Relaxed structures: SrHF

Films of SrHF were cut with (100) or (101) faces. Each has the bulk's composition, and bare surfaces. Indices refer to the conventional cell of the ordered crystal (P4/nmm). On the cubic axes of the simpler crystal in which H and F aren't told apart, (100) is of the type {110} and (101) is of the type {111}. The in-plane lattice was held at the bulk's, and all atoms relaxed.

SrHF (P4/nmm), relaxed in HSE06 (VASP):
{"group": "P4/nmm", "origin": 2, "cell": {"a": 4.13, "c": 5.837}, "sites": [["F", "2b", 0.25, 0.75, 0.5], ["H", "2a", 0.25, 0.75, 0], ["Sr", "2c", 0.25, 0.25, 0.7462]]}

SrHF (P4/nmm), relaxed in MS0 (VASP):
{"group": "P4/nmm", "origin": 2, "cell": {"a": 4.133, "c": 5.842}, "sites": [["F", "2b", 0.25, 0.75, 0.5], ["H", "2a", 0.25, 0.75, 0], ["Sr", "2c", 0.25, 0.25, 0.7464]]}

The (100) surface of SrHF (P4/nmm), 14.3 Å film, relaxed in HSE06 (VASP):
21
Lattice="4.1291 0 0 0 5.8387 0 0 0 25.2408" pbc="T T F"
H 0 0.044 6.386
F 0 2.786 6.486
Sr 2.065 1.481 6.576
Sr 0 4.358 8.414
H 2.065 0.02 8.496
F 2.065 2.936 8.512
H 0 0.009 10.539
F 0 2.932 10.548
Sr 2.065 1.494 10.574
H 2.065 0.014 12.62
F 2.065 2.933 12.62
Sr 0 4.367 12.62
H 0 0.009 14.701
Sr 2.065 1.494 14.667
F 0 2.932 14.693
H 2.065 0.02 16.745
F 2.065 2.936 16.729
Sr 0 4.358 16.827
Sr 2.065 1.481 18.665
F 0 2.786 18.754
H 0 0.044 18.855

The (100) surface of SrHF (P4/nmm), 14.3 Å film, relaxed in PBEsol (VASP):
21
Lattice="4.0929 0 0 0 5.7745 0 0 0 25.2408" pbc="T T F"
H 0 0.043 6.452
F 0 2.762 6.527
Sr 2.046 1.468 6.622
H 2.046 0.02 8.533
F 2.046 2.902 8.545
Sr 0 4.31 8.451
H 0 0.005 10.556
Sr 2.046 1.476 10.59
F 0 2.9 10.563
H 2.046 0.011 12.62
F 2.046 2.899 12.62
Sr 0 4.316 12.62
H 0 0.005 14.685
Sr 2.046 1.476 14.65
F 0 2.9 14.678
H 2.046 0.02 16.708
F 2.046 2.902 16.696
Sr 0 4.31 16.79
Sr 2.046 1.468 18.619
F 0 2.762 18.714
H 0 0.043 18.789

The (100) surface of SrHF (P4/nmm), 14.3 Å film, relaxed in r2SCAN (VASP):
21
Lattice="4.1196 0 0 0 5.8255 0 0 0 25.2408" pbc="T T F"
H 0 0.031 6.37
F 0 2.777 6.511
Sr 2.06 1.479 6.575
Sr 0 4.347 8.424
H 2.06 0.024 8.498
F 2.06 2.929 8.519
H 0 0.01 10.541
F 0 2.93 10.549
Sr 2.06 1.495 10.575
H 2.06 0.016 12.62
F 2.06 2.928 12.62
Sr 0 4.357 12.62
H 0 0.01 14.699
Sr 2.06 1.495 14.666
F 0 2.93 14.692
H 2.06 0.024 16.743
F 2.06 2.929 16.722
Sr 0 4.347 16.817
Sr 2.06 1.479 18.666
F 0 2.777 18.73
H 0 0.031 18.871

The (100) surface of SrHF (P4/nmm), 14.3 Å film, relaxed in MS0 (VASP):
21
Lattice="4.1324 0 0 0 5.8433 0 0 0 25.2408" pbc="T T F"
H 0 0.04 6.368
F 0 2.787 6.487
Sr 2.066 1.481 6.564
Sr 0 4.363 8.41
H 2.066 0.021 8.488
F 2.066 2.938 8.508
H 0 0.009 10.536
F 0 2.937 10.544
Sr 2.066 1.495 10.571
H 2.066 0.014 12.62
F 2.066 2.936 12.62
Sr 0 4.372 12.62
H 0 0.009 14.705
Sr 2.066 1.495 14.67
F 0 2.937 14.697
F 2.066 2.938 16.733
H 2.066 0.021 16.753
Sr 0 4.363 16.831
Sr 2.066 1.481 18.677
F 0 2.787 18.754
H 0 0.04 18.873

The (101) surface of SrHF (P4/nmm), 13.3 Å film, relaxed in HSE06 (VASP):
24
Lattice="7.1512 0 0 0 4.1291 0 0 0 24.6505" pbc="T T F"
H 5.945 2.065 6.399
F 2.377 0 6.494
Sr 0.015 0 7.292
Sr 3.533 2.065 7.264
H 4.766 0 8.137
F 1.166 2.065 8.13
F 7.14 0 9.785
H 3.553 2.065 9.774
Sr 4.77 0 10.645
Sr 1.156 2.065 10.627
H 2.37 0 11.481
F 5.939 2.065 11.478
F 4.751 0 13.173
H 1.169 2.065 13.17
Sr 2.383 0 14.024
Sr 5.92 2.065 14.005
H 7.137 0 14.877
F 3.55 2.065 14.866
F 2.373 0 16.52
H 5.924 2.065 16.514
Sr 0.006 0 17.387
Sr 3.524 2.065 17.358
F 1.162 2.065 18.157
H 4.746 0 18.252

The (101) surface of SrHF (P4/nmm), 13.3 Å film, relaxed in PBEsol (VASP):
24
Lattice="7.0779 0 0 0 4.0929 0 0 0 24.6505" pbc="T T F"
F 2.366 0 6.541
H 5.895 2.046 6.464
Sr 0.026 0 7.338
Sr 3.506 2.046 7.306
H 4.724 0 8.174
F 1.164 2.046 8.167
F 7.072 0 9.805
H 3.521 2.046 9.793
Sr 1.147 2.046 10.641
Sr 4.725 0 10.659
H 2.347 0 11.489
F 5.88 2.046 11.485
F 4.701 0 13.165
H 1.156 2.046 13.162
Sr 2.356 0 14.01
Sr 5.856 2.046 13.991
F 3.508 2.046 14.846
H 7.06 0 14.857
F 2.339 0 16.484
H 5.857 2.046 16.477
Sr 7.075 0 17.344
Sr 3.477 2.046 17.313
F 1.137 2.046 18.11
H 4.686 0 18.186

The (101) surface of SrHF (P4/nmm), 13.3 Å film, relaxed in r2SCAN (VASP):
24
Lattice="7.1349 0 0 0 4.1196 0 0 0 24.6505" pbc="T T F"
H 5.937 2.06 6.388
F 2.372 0 6.509
Sr 0.018 0 7.296
Sr 3.525 2.06 7.267
H 4.76 0 8.142
F 1.163 2.06 8.135
F 7.125 0 9.786
H 3.546 2.06 9.774
Sr 4.762 0 10.649
Sr 1.152 2.06 10.626
H 2.365 0 11.483
F 5.926 2.06 11.479
F 4.74 0 13.171
H 1.166 2.06 13.168
Sr 2.379 0 14.025
Sr 5.904 2.06 14.002
H 7.12 0 14.877
F 3.542 2.06 14.865
F 2.368 0 16.515
H 5.906 2.06 16.509
Sr 0.006 0 17.383
Sr 3.513 2.06 17.354
F 1.159 2.06 18.142
H 4.729 0 18.263

The (101) surface of SrHF (P4/nmm), 13.3 Å film, relaxed in MS0 (VASP):
24
Lattice="7.1569 0 0 0 4.1324 0 0 0 24.6505" pbc="T T F"
H 5.95 2.066 6.386
F 2.375 0 6.491
Sr 0.012 0 7.283
Sr 3.535 2.066 7.256
H 4.77 0 8.13
F 1.164 2.066 8.124
F 7.144 0 9.78
H 3.555 2.066 9.768
Sr 4.773 0 10.642
Sr 1.157 2.066 10.624
H 2.371 0 11.48
F 5.943 2.066 11.477
F 4.756 0 13.173
H 1.171 2.066 13.17
Sr 2.385 0 14.026
Sr 5.926 2.066 14.008
H 7.144 0 14.882
F 3.555 2.066 14.87
F 2.378 0 16.526
H 5.929 2.066 16.521
Sr 0.007 0 17.394
Sr 3.53 2.066 17.368
F 1.167 2.066 18.159
H 4.749 0 18.264
